Relaxed surfaces of RuIr2 (P-3m1)

Miller indices refer to the conventional cell with roughly a = 2.7 Å, c = 6.7 Å. A slab's termination, or an adsorbate's site, needn't be the most stable one. Unless it was free, the lattice is the bulk crystal's, which may come from another functional.

A (0001) slab with SH added as an adsorbate (HIr28Ru14S), relaxed in RPBE with the first 21 atoms held:
44
Lattice="-1.3655 7.0953 0 -6.8274 2.3651 0 0 0 25.5283" pbc="T T F"
Ir -1.365 0.788 6.005
Ir -5.462 3.153 6.005
Ir -2.731 3.153 6.005
Ir -6.827 5.519 6.005
Ir -4.096 5.519 6.005
Ir -1.365 5.519 6.005
Ir -5.462 7.884 6.005
Ru 0 0 8.164
Ru -4.096 2.365 8.164
Ru -1.365 2.365 8.164
Ru -5.462 4.73 8.164
Ru -2.731 4.73 8.164
Ru -6.827 7.095 8.164
Ru -4.096 7.095 8.164
Ir -2.731 1.577 10.356
Ir -6.827 3.942 10.356
Ir -4.096 3.942 10.356
Ir -1.365 3.942 10.356
Ir -5.462 6.307 10.356
Ir -2.731 6.307 10.356
Ir -6.827 8.672 10.356
Ir -1.365 0.788 12.679
Ir -2.734 3.149 12.66
Ir -5.464 3.158 12.66
Ir -6.829 5.523 12.673
Ir -4.091 5.518 12.66
Ir -1.361 5.518 12.673
Ir -5.465 7.88 12.673
Ru -0.004 0.005 14.856
Ru -4.075 2.363 14.886
Ru -1.368 2.359 14.856
Ru -5.475 4.713 14.886
Ru -2.74 4.75 14.886
Ru -6.827 7.095 14.867
Ru -4.09 7.096 14.856
Ir -4.096 3.942 17.009
Ir -1.359 3.973 17.013
Ir -5.492 6.296 17.013
Ir -6.803 8.651 17.013
Ir -2.774 1.598 17.067
Ir -6.788 3.968 17.067
Ir -2.728 6.26 17.067
S -1.365 0.788 18.805
H -1.365 0.788 20.193

A (0001) slab with SH added as an adsorbate (HIr28Ru14S), relaxed in RPBE with the first 21 atoms held:
44
Lattice="-1.3655 7.0953 0 -6.8274 2.3651 0 0 0 25.5283" pbc="T T F"
Ir -1.365 0.788 6.005
Ir -5.462 3.153 6.005
Ir -2.731 3.153 6.005
Ir -6.827 5.519 6.005
Ir -4.096 5.519 6.005
Ir -1.365 5.519 6.005
Ir -5.462 7.884 6.005
Ru 0 0 8.164
Ru -4.096 2.365 8.164
Ru -1.365 2.365 8.164
Ru -5.462 4.73 8.164
Ru -2.731 4.73 8.164
Ru -6.827 7.095 8.164
Ru -4.096 7.095 8.164
Ir -2.731 1.577 10.356
Ir -6.827 3.942 10.356
Ir -4.096 3.942 10.356
Ir -1.365 3.942 10.356
Ir -5.462 6.307 10.356
Ir -2.731 6.307 10.356
Ir -6.827 8.672 10.356
Ir -1.363 0.788 12.677
Ir -2.732 3.148 12.657
Ir -5.457 3.154 12.675
Ir -6.827 5.521 12.668
Ir -4.089 5.52 12.659
Ir -1.363 5.517 12.678
Ir -5.462 7.881 12.67
Ru -0.013 0.008 14.863
Ru -4.088 2.372 14.875
Ru -1.357 2.364 14.863
Ru -5.471 4.728 14.87
Ru -2.737 4.751 14.877
Ru -6.833 7.089 14.863
Ru -4.087 7.083 14.866
Ir -2.779 1.606 16.995
Ir -1.365 3.949 17.016
Ir -4.091 3.95 17.011
Ir -5.482 6.305 17.019
Ir -6.793 8.652 17.008
Ir -6.818 3.956 17.092
Ir -2.731 6.292 17.095
S -0.757 0.444 19.045
H -1.908 1.111 19.406
